Relaxed structures from a DFT study of C on N's site at the coherent twin boundary on (111) in BN (F-43m)

They can include metastable forms and reference structures, such as a clean host or a free molecule. Learned potentials proposed many of the starting structures, and made any amorphous part.

A guest at one site (B192CN191, charge -1), relaxed in r2SCAN:
384
Lattice="7.6573 -4.4209 0 0 8.8419 0 0 0 33.382" pbc="T T T"
N 3.828 -2.211 1.545
N 6.381 -2.211 1.545
N 0 0 1.545
N 2.552 0 1.545
N 5.104 0 1.545
N 1.276 2.21 1.545
N 3.828 2.21 1.545
N 6.381 2.21 1.545
N 0 4.421 1.545
N 2.552 4.421 1.545
N 5.105 4.421 1.545
N 1.276 6.631 1.545
B 5.104 -2.948 2.071
B 1.276 -0.737 2.071
B 3.828 -0.737 2.071
B 6.381 -0.737 2.071
B 0 1.473 2.071
B 2.552 1.473 2.071
B 5.105 1.473 2.071
B 1.276 3.684 2.071
B 3.828 3.684 2.071
B 6.381 3.684 2.071
B 0 5.894 2.071
B 2.552 5.894 2.071
N 5.104 -2.947 3.626
N 1.276 -0.737 3.626
N 3.828 -0.737 3.625
N 6.381 -0.737 3.625
N 0 1.473 3.626
N 2.552 1.473 3.626
N 5.105 1.473 3.625
N 1.276 3.684 3.625
N 3.828 3.684 3.625
N 6.381 3.684 3.626
N 0 5.894 3.626
N 2.552 5.894 3.625
B 6.381 -3.684 4.154
B 2.552 -1.474 4.154
B 5.104 -1.474 4.153
B 1.276 0.737 4.154
B 3.828 0.737 4.153
B 6.381 0.736 4.153
B 0 2.947 4.154
B 2.552 2.947 4.153
B 5.105 2.947 4.154
B 1.276 5.157 4.153
B 3.828 5.158 4.153
B 0 7.368 4.154
N 6.38 -3.684 5.707
N 2.552 -1.474 5.706
N 5.104 -1.474 5.706
N 1.276 0.737 5.707
N 3.829 0.737 5.706
N 6.381 0.736 5.706
N 0 2.947 5.706
N 2.553 2.947 5.706
N 5.104 2.947 5.706
N 1.276 5.157 5.706
N 3.828 5.158 5.706
N 0 7.368 5.707
B 3.828 -2.211 6.236
B 6.38 -2.21 6.236
B 0 0 6.239
B 2.553 0 6.236
B 5.104 0 6.235
B 1.277 2.21 6.236
B 3.829 2.21 6.236
B 6.381 2.209 6.236
B 0 4.42 6.236
B 2.552 4.421 6.235
B 5.104 4.421 6.236
B 1.276 6.63 6.236
N 3.828 -2.211 7.787
N 6.379 -2.209 7.785
N 0 0 7.786
N 2.554 0 7.785
N 5.104 0 7.786
N 1.278 2.212 7.785
N 3.828 2.21 7.787
N 6.38 2.208 7.785
N 0 4.421 7.787
N 2.552 4.421 7.786
N 5.102 4.421 7.785
N 1.276 6.629 7.785
B 5.105 -2.948 8.322
B 1.279 -0.739 8.323
B 3.829 -0.737 8.321
B 6.38 -0.737 8.321
B 0 1.477 8.323
B 2.551 1.473 8.322
B 5.104 1.473 8.321
B 1.276 3.684 8.321
B 3.828 3.684 8.321
B 6.377 3.682 8.323
B 0 5.896 8.322
B 2.552 5.894 8.321
N 5.106 -2.948 9.887
N 1.287 -0.743 9.872
N 3.832 -0.739 9.886
N 6.38 -0.733 9.886
N 0 1.486 9.872
N 2.55 1.473 9.887
N 5.101 1.471 9.886
N 1.276 3.688 9.886
N 3.825 3.682 9.886
N 6.37 3.678 9.872
N 0 5.896 9.887
N 2.555 5.892 9.886
B 3.831 -2.212 10.416
B 6.386 -2.212 10.419
B 0 0 10.428
B 2.548 -0.004 10.419
B 5.104 0 10.415
B 1.27 2.209 10.419
B 3.825 2.208 10.416
B 6.379 2.216 10.419
B 0 4.424 10.416
B 2.552 4.421 10.415
B 5.109 4.416 10.419
B 1.277 6.637 10.419
N 3.83 -2.212 11.974
N 6.372 -2.194 11.975
C 0 0 11.977
N 2.571 -0.001 11.975
N 5.104 0 11.975
N 1.285 2.227 11.975
N 3.826 2.209 11.974
N 6.37 2.194 11.975
N 0 4.423 11.974
N 2.552 4.421 11.975
N 5.085 4.42 11.975
N 1.286 6.615 11.975
B 6.39 -3.69 12.491
B 2.549 -1.472 12.489
B 5.107 -1.472 12.49
B 1.266 0.731 12.491
B 3.828 0.733 12.49
B 6.378 0.738 12.49
B 0 2.944 12.489
B 2.549 2.949 12.49
B 5.107 2.949 12.489
B 1.279 5.159 12.49
B 3.829 5.154 12.49
B 0 7.379 12.491
N 6.371 -3.679 14.082
N 2.552 -1.474 14.063
N 5.103 -1.473 14.065
N 1.286 0.742 14.082
N 3.83 0.737 14.065
N 6.38 0.735 14.065
N 0 2.947 14.063
N 2.553 2.948 14.065
N 5.105 2.947 14.063
N 1.276 5.156 14.065
N 3.827 5.158 14.065
N 0 7.356 14.082
B 5.107 -2.949 14.581
B 1.271 -0.734 14.576
B 3.827 -0.737 14.576
B 6.381 -0.738 14.576
B 0 1.468 14.576
B 2.549 1.472 14.581
B 5.105 1.474 14.576
B 1.275 3.683 14.576
B 3.829 3.684 14.576
B 6.386 3.687 14.576
B 0 5.898 14.581
B 2.551 5.895 14.576
N 5.101 -2.946 16.158
N 1.277 -0.738 16.157
N 3.828 -0.737 16.153
N 6.381 -0.738 16.153
N 0 1.474 16.157
N 2.555 1.475 16.158
N 5.105 1.474 16.153
N 1.276 3.683 16.153
N 3.829 3.684 16.153
N 6.38 3.683 16.157
N 0 5.891 16.158
N 2.551 5.895 16.153
B 3.828 -2.21 16.666
B 6.381 -2.211 16.666
B 0 0 16.666
B 2.551 0 16.666
B 5.104 0 16.664
B 1.276 2.21 16.666
B 3.829 2.211 16.666
B 6.381 2.211 16.666
B 0 4.42 16.666
B 2.552 4.421 16.664
B 5.105 4.421 16.666
B 1.275 6.631 16.666
N 3.827 -2.21 18.241
N 6.38 -2.21 18.242
N 0 0 18.242
N 2.552 0 18.242
N 5.104 0 18.24
N 1.276 2.211 18.242
N 3.829 2.211 18.241
N 6.381 2.21 18.242
N 0 4.42 18.241
N 2.552 4.421 18.24
N 5.104 4.421 18.242
N 1.276 6.631 18.242
B 6.381 -3.684 18.754
B 2.552 -1.474 18.754
B 5.104 -1.474 18.753
B 1.276 0.737 18.754
B 3.828 0.737 18.753
B 6.381 0.736 18.753
B 0 2.947 18.754
B 2.552 2.947 18.753
B 5.105 2.947 18.754
B 1.276 5.157 18.753
B 3.828 5.158 18.753
B 0 7.368 18.754
N 6.381 -3.684 20.327
N 2.552 -1.474 20.327
N 5.104 -1.474 20.327
N 1.276 0.737 20.327
N 3.828 0.737 20.327
N 6.381 0.736 20.327
N 0 2.947 20.327
N 2.552 2.947 20.327
N 5.105 2.947 20.327
N 1.276 5.157 20.327
N 3.828 5.158 20.327
N 0 7.368 20.327
B 5.104 -2.947 20.841
B 1.276 -0.737 20.841
B 3.828 -0.737 20.841
B 6.381 -0.737 20.841
B 0 1.473 20.841
B 2.552 1.473 20.841
B 5.105 1.473 20.841
B 1.276 3.684 20.841
B 3.828 3.684 20.841
B 6.381 3.684 20.841
B 0 5.894 20.841
B 2.552 5.894 20.841
N 5.104 -2.947 22.412
N 1.276 -0.737 22.412
N 3.828 -0.737 22.412
N 6.381 -0.737 22.412
N 0 1.473 22.412
N 2.552 1.473 22.412
N 5.105 1.473 22.412
N 1.276 3.684 22.412
N 3.828 3.684 22.412
N 6.381 3.684 22.412
N 0 5.894 22.412
N 2.552 5.894 22.412
B 3.828 -2.211 22.927
B 6.381 -2.211 22.927
B 0 0 22.927
B 2.552 0 22.927
B 5.104 0 22.927
B 1.276 2.21 22.927
B 3.828 2.21 22.927
B 6.381 2.21 22.927
B 0 4.421 22.927
B 2.552 4.421 22.927
B 5.104 4.421 22.927
B 1.276 6.631 22.927
N 3.828 -2.211 24.495
N 6.381 -2.211 24.495
N 0 0 24.495
N 2.552 0 24.495
N 5.104 0 24.495
N 1.276 2.21 24.495
N 3.828 2.21 24.495
N 6.381 2.21 24.495
N 0 4.421 24.495
N 2.552 4.421 24.495
N 5.104 4.421 24.495
N 1.276 6.631 24.495
B 6.381 -3.684 25.017
B 2.552 -1.474 25.017
B 5.104 -1.474 25.017
B 1.276 0.737 25.017
B 3.828 0.737 25.017
B 6.381 0.737 25.017
B 0 2.947 25.017
B 2.552 2.947 25.017
B 5.104 2.947 25.017
B 1.276 5.158 25.017
B 3.828 5.158 25.017
B 0 7.368 25.017
N 6.381 -3.684 26.596
N 2.552 -1.474 26.596
N 5.104 -1.474 26.596
N 1.276 0.737 26.596
N 3.828 0.737 26.596
N 6.381 0.737 26.596
N 0 2.947 26.596
N 2.552 2.947 26.596
N 5.104 2.947 26.596
N 1.276 5.158 26.596
N 3.828 5.158 26.596
N 0 7.368 26.596
B 3.828 -2.211 27.118
B 6.381 -2.211 27.118
B 0 0 27.118
B 2.552 0 27.118
B 5.104 0 27.118
B 1.276 2.21 27.118
B 3.828 2.21 27.118
B 6.381 2.21 27.118
B 0 4.421 27.118
B 2.552 4.421 27.118
B 5.104 4.421 27.118
B 1.276 6.631 27.118
N 3.828 -2.211 28.68
N 6.381 -2.211 28.68
N 0 0 28.68
N 2.552 0 28.68
N 5.104 0 28.68
N 1.276 2.21 28.68
N 3.828 2.21 28.68
N 6.381 2.21 28.68
N 0 4.421 28.68
N 2.552 4.421 28.68
N 5.104 4.421 28.68
N 1.276 6.631 28.68
B 5.104 -2.948 29.202
B 1.276 -0.737 29.202
B 3.828 -0.737 29.202
B 6.381 -0.737 29.202
B 0 1.473 29.202
B 2.552 1.473 29.202
B 5.104 1.473 29.202
B 1.276 3.684 29.202
B 3.828 3.684 29.202
B 6.381 3.684 29.202
B 0 5.894 29.202
B 2.552 5.894 29.202
N 5.104 -2.948 30.763
N 1.276 -0.737 30.763
N 3.828 -0.737 30.763
N 6.381 -0.737 30.763
N 0 1.473 30.763
N 2.552 1.473 30.763
N 5.104 1.473 30.763
N 1.276 3.684 30.763
N 3.828 3.684 30.763
N 6.381 3.684 30.763
N 0 5.894 30.763
N 2.552 5.894 30.763
B 6.381 -3.684 31.286
B 2.552 -1.474 31.286
B 5.104 -1.474 31.286
B 1.276 0.737 31.286
B 3.828 0.737 31.286
B 6.381 0.737 31.286
B 0 2.947 31.286
B 2.552 2.947 31.286
B 5.104 2.947 31.286
B 1.276 5.158 31.286
B 3.828 5.158 31.286
B 0 7.368 31.286
N 6.381 -3.684 32.845
N 2.552 -1.474 32.845
N 5.104 -1.474 32.845
N 1.276 0.737 32.845
N 3.828 0.737 32.845
N 6.381 0.737 32.845
N 0 2.947 32.845
N 2.552 2.947 32.845
N 5.104 2.947 32.845
N 1.276 5.158 32.845
N 3.828 5.158 32.845
N 0 7.368 32.845
B 3.828 -2.211 33.37
B 6.381 -2.211 33.37
B 0 0 33.37
B 2.552 0 33.37
B 5.104 0 33.37
B 1.276 2.21 33.37
B 3.828 2.21 33.37
B 6.381 2.21 33.37
B 0 4.421 33.37
B 2.552 4.421 33.37
B 5.104 4.421 33.37
B 1.276 6.631 33.37

A guest at one site (B192CN191, charge -1), relaxed in r2SCAN:
384
Lattice="7.6573 -4.4209 0 0 8.8419 0 0 0 33.382" pbc="T T T"
N 3.828 -2.21 1.536
N 6.378 -2.208 1.531
N 0 -0.001 1.534
N 2.554 -0.001 1.534
N 5.104 0.001 1.536
N 1.277 2.211 1.534
N 3.833 2.213 1.531
N 6.383 2.21 1.536
N 0 4.419 1.536
N 2.553 4.419 1.536
N 5.106 4.422 1.536
N 1.277 6.627 1.531
B 5.104 -2.946 2.065
B 7.654 -2.945 2.067
B 3.826 -0.736 2.067
B 6.379 -0.737 2.065
B 2.557 1.476 2.067
B 5.106 1.475 2.065
B 1.277 3.681 2.067
B 3.831 3.684 2.065
B 6.384 3.685 2.067
B 0.001 5.893 2.065
B 2.552 5.893 2.065
B 1.277 8.1 2.067
N 5.102 -2.945 3.617
N 7.647 -2.941 3.603
N 3.827 -0.736 3.619
N 6.378 -0.735 3.617
N 2.564 1.48 3.603
N 5.109 1.476 3.617
N 1.277 3.682 3.619
N 3.833 3.686 3.617
N 6.383 3.685 3.619
N 0.001 5.89 3.617
N 2.553 5.89 3.617
N 1.277 8.092 3.603
B 6.385 -3.68 4.148
B 5.102 -1.472 4.145
B 7.656 -1.48 4.148
B 3.825 0.741 4.148
B 6.382 0.737 4.143
B 2.555 2.941 4.148
B 5.109 2.949 4.145
B 1.277 5.154 4.145
B 3.829 5.158 4.143
B 0.006 7.369 4.148
B 2.547 7.369 4.148
B 1.277 0.737 4.155
N 5.103 -1.473 5.704
N 7.647 -1.458 5.705
C 1.277 0.737 5.706
N 3.848 0.738 5.705
N 6.381 0.737 5.705
N 5.107 2.948 5.704
N 7.649 2.93 5.705
N 2.563 2.963 5.705
N 1.277 5.155 5.704
N 3.829 5.158 5.705
N 6.362 5.158 5.705
N 2.562 7.351 5.705
B 6.384 -2.212 6.218
B 0.01 0.005 6.219
B 2.543 0.005 6.219
B 5.105 0.003 6.219
B 7.655 -0.002 6.219
B 1.277 2.199 6.219
B 3.827 2.209 6.218
B 6.385 2.209 6.219
B 2.556 4.419 6.219
B 5.106 4.424 6.219
B 1.277 6.634 6.218
B 3.826 6.63 6.219
N 3.83 -2.212 7.793
N 6.382 -2.211 7.792
N 2.563 -0.006 7.81
N 5.107 -0.001 7.793
N 1.277 2.222 7.81
N 3.829 2.21 7.792
N 6.38 2.209 7.793
N 0 4.422 7.793
N 2.553 4.422 7.793
N 5.104 4.42 7.793
N 7.648 4.415 7.81
N 1.277 6.631 7.792
B 5.106 -2.948 8.309
B 1.277 -0.731 8.308
B 3.826 -0.735 8.314
B 6.382 -0.738 8.309
B 0.005 1.471 8.308
B 2.548 1.471 8.308
B 5.104 1.473 8.309
B 1.277 3.681 8.314
B 3.828 3.683 8.309
B 6.384 3.686 8.314
B 0.001 5.895 8.309
B 2.553 5.895 8.309
N 5.106 -2.948 9.899
N 1.277 -0.738 9.903
N 3.832 -0.739 9.904
N 6.382 -0.737 9.899
N 0 1.474 9.903
N 2.553 1.474 9.903
N 5.105 1.473 9.899
N 1.277 3.688 9.904
N 3.828 3.684 9.899
N 6.378 3.682 9.904
N 0 5.895 9.899
N 2.553 5.895 9.899
B 3.83 -2.211 10.414
B 6.383 -2.212 10.413
B 0 0 10.414
B 2.553 0 10.414
B 5.106 -0.001 10.414
B 1.277 2.211 10.414
B 3.828 2.209 10.413
B 6.38 2.21 10.414
B 0.001 4.422 10.414
B 2.552 4.422 10.414
B 5.105 4.42 10.414
B 1.277 6.633 10.413
N 3.829 -2.211 11.988
N 6.381 -2.211 11.988
N 0 0 11.989
N 2.553 0 11.989
N 5.106 0 11.988
N 1.277 2.211 11.989
N 3.829 2.21 11.988
N 6.381 2.21 11.988
N 0 4.421 11.988
N 2.553 4.421 11.988
N 5.105 4.421 11.988
N 1.277 6.631 11.988
B 6.381 -3.684 12.501
B 2.553 -1.474 12.501
B 5.105 -1.474 12.501
B 1.277 0.737 12.501
B 3.829 0.737 12.501
B 6.381 0.737 12.501
B 0 2.947 12.501
B 2.553 2.947 12.501
B 5.105 2.947 12.501
B 1.277 5.158 12.501
B 3.829 5.158 12.501
B 0 7.368 12.501
N 6.381 -3.684 14.074
N 2.553 -1.474 14.074
N 5.105 -1.474 14.074
N 1.277 0.737 14.074
N 3.829 0.737 14.074
N 6.381 0.737 14.074
N 0 2.947 14.074
N 2.553 2.947 14.074
N 5.105 2.947 14.074
N 1.277 5.157 14.074
N 3.829 5.157 14.074
N 0 7.368 14.074
B 5.105 -2.948 14.588
B 1.277 -0.737 14.588
B 3.829 -0.737 14.588
B 6.381 -0.737 14.588
B 0 1.473 14.588
B 2.553 1.473 14.588
B 5.105 1.473 14.588
B 1.277 3.684 14.588
B 3.829 3.684 14.588
B 6.381 3.684 14.588
B 0 5.894 14.588
B 2.553 5.894 14.588
N 5.105 -2.948 16.159
N 1.277 -0.737 16.159
N 3.829 -0.737 16.159
N 6.381 -0.737 16.159
N 0 1.473 16.159
N 2.553 1.473 16.159
N 5.105 1.473 16.159
N 1.277 3.684 16.159
N 3.829 3.684 16.159
N 6.381 3.684 16.159
N 0 5.894 16.159
N 2.553 5.894 16.159
B 3.829 -2.211 16.675
B 6.381 -2.211 16.675
B 0 0 16.675
B 2.553 0 16.675
B 5.105 0 16.675
B 1.277 2.21 16.675
B 3.829 2.21 16.675
B 6.381 2.21 16.675
B 0 4.421 16.675
B 2.553 4.421 16.675
B 5.105 4.421 16.675
B 1.277 6.631 16.675
N 3.829 -2.211 18.243
N 6.381 -2.211 18.243
N 0 0 18.243
N 2.553 0 18.243
N 5.105 0 18.243
N 1.277 2.21 18.243
N 3.829 2.21 18.243
N 6.381 2.21 18.243
N 0 4.421 18.243
N 2.553 4.421 18.243
N 5.105 4.421 18.243
N 1.277 6.631 18.243
B 6.381 -3.684 18.761
B 2.553 -1.474 18.761
B 5.105 -1.474 18.761
B 1.277 0.737 18.761
B 3.829 0.737 18.761
B 6.381 0.737 18.761
B 0 2.947 18.761
B 2.553 2.947 18.761
B 5.105 2.947 18.761
B 1.277 5.157 18.761
B 3.829 5.157 18.761
B 0 7.368 18.761
N 6.381 -3.684 20.327
N 2.553 -1.474 20.327
N 5.105 -1.474 20.327
N 1.277 0.737 20.327
N 3.829 0.737 20.327
N 6.381 0.737 20.327
N 0 2.947 20.327
N 2.553 2.947 20.327
N 5.105 2.947 20.327
N 1.277 5.158 20.327
N 3.829 5.158 20.327
N 0 7.368 20.327
B 5.105 -2.948 20.846
B 1.277 -0.737 20.846
B 3.829 -0.737 20.846
B 6.381 -0.737 20.846
B 0 1.473 20.846
B 2.553 1.473 20.846
B 5.105 1.473 20.846
B 1.277 3.684 20.846
B 3.829 3.684 20.846
B 6.381 3.684 20.846
B 0 5.894 20.846
B 2.553 5.894 20.846
N 5.105 -2.948 22.41
N 1.277 -0.737 22.41
N 3.829 -0.737 22.41
N 6.381 -0.737 22.41
N 0 1.473 22.41
N 2.553 1.473 22.41
N 5.105 1.473 22.41
N 1.277 3.684 22.41
N 3.829 3.684 22.41
N 6.381 3.684 22.41
N 0 5.894 22.41
N 2.553 5.894 22.41
B 3.829 -2.211 22.931
B 6.381 -2.211 22.931
B 0 0 22.931
B 2.553 0 22.931
B 5.105 0 22.931
B 1.277 2.21 22.931
B 3.829 2.21 22.931
B 6.381 2.21 22.931
B 0 4.421 22.931
B 2.553 4.421 22.931
B 5.105 4.421 22.931
B 1.277 6.631 22.931
N 3.829 -2.211 24.492
N 6.381 -2.211 24.492
N 0 0 24.492
N 2.553 0 24.492
N 5.105 0 24.492
N 1.277 2.21 24.492
N 3.829 2.21 24.492
N 6.381 2.21 24.492
N 0 4.421 24.492
N 2.553 4.421 24.492
N 5.105 4.421 24.492
N 1.277 6.631 24.492
B 6.381 -3.684 25.019
B 2.553 -1.474 25.019
B 5.105 -1.474 25.019
B 1.277 0.737 25.019
B 3.829 0.737 25.019
B 6.381 0.737 25.019
B 0 2.947 25.019
B 2.553 2.947 25.019
B 5.105 2.947 25.019
B 1.277 5.158 25.019
B 3.829 5.158 25.019
B 0 7.368 25.019
N 6.381 -3.684 26.591
N 2.553 -1.474 26.591
N 5.105 -1.474 26.591
N 1.277 0.737 26.591
N 3.829 0.737 26.591
N 6.381 0.737 26.591
N 0 2.947 26.591
N 2.553 2.947 26.591
N 5.105 2.947 26.591
N 1.277 5.158 26.591
N 3.829 5.158 26.591
N 0 7.368 26.591
B 3.829 -2.211 27.118
B 6.381 -2.211 27.118
B 0 0 27.118
B 2.553 0 27.118
B 5.105 0 27.118
B 1.277 2.21 27.118
B 3.829 2.21 27.118
B 6.381 2.21 27.118
B 0 4.421 27.118
B 2.553 4.421 27.118
B 5.105 4.421 27.118
B 1.277 6.631 27.118
N 3.829 -2.211 28.674
N 6.381 -2.211 28.674
N 0 0 28.674
N 2.553 0 28.674
N 5.105 0 28.674
N 1.277 2.21 28.674
N 3.829 2.21 28.674
N 6.382 2.21 28.674
N 0 4.421 28.674
N 2.553 4.421 28.674
N 5.105 4.421 28.674
N 1.277 6.631 28.674
B 5.105 -2.947 29.201
B 1.277 -0.737 29.201
B 3.829 -0.737 29.201
B 6.381 -0.737 29.201
B 0 1.473 29.201
B 2.553 1.473 29.201
B 5.105 1.473 29.201
B 1.277 3.684 29.201
B 3.829 3.684 29.201
B 6.382 3.684 29.201
B 0 5.894 29.201
B 2.553 5.894 29.201
N 5.105 -2.947 30.756
N 1.277 -0.737 30.756
N 3.829 -0.737 30.755
N 6.381 -0.737 30.756
N 0 1.473 30.756
N 2.553 1.473 30.756
N 5.105 1.474 30.756
N 1.277 3.684 30.755
N 3.829 3.684 30.756
N 6.382 3.684 30.755
N 0 5.894 30.756
N 2.553 5.894 30.756
B 6.382 -3.684 31.284
B 2.553 -1.474 31.284
B 5.105 -1.474 31.283
B 1.277 0.737 31.284
B 3.829 0.737 31.284
B 6.381 0.737 31.284
B 0 2.947 31.284
B 2.553 2.947 31.284
B 5.106 2.947 31.283
B 1.277 5.157 31.283
B 3.829 5.158 31.284
B 0.001 7.368 31.284
N 6.381 -3.684 32.836
N 2.553 -1.474 32.836
N 5.104 -1.473 32.836
N 1.277 0.737 32.837
N 3.829 0.737 32.836
N 6.381 0.737 32.837
N 0 2.947 32.836
N 2.553 2.947 32.836
N 5.107 2.948 32.836
N 1.277 5.156 32.836
N 3.829 5.158 32.837
N 0.001 7.368 32.836
B 3.828 -2.21 33.366
B 6.38 -2.21 33.365
B 0 0 33.367
B 2.553 0 33.367
B 5.104 0 33.366
B 1.277 2.21 33.367
B 3.831 2.211 33.365
B 6.382 2.211 33.366
B 0 4.42 33.366
B 2.553 4.42 33.366
B 5.106 4.421 33.366
B 1.277 6.629 33.365
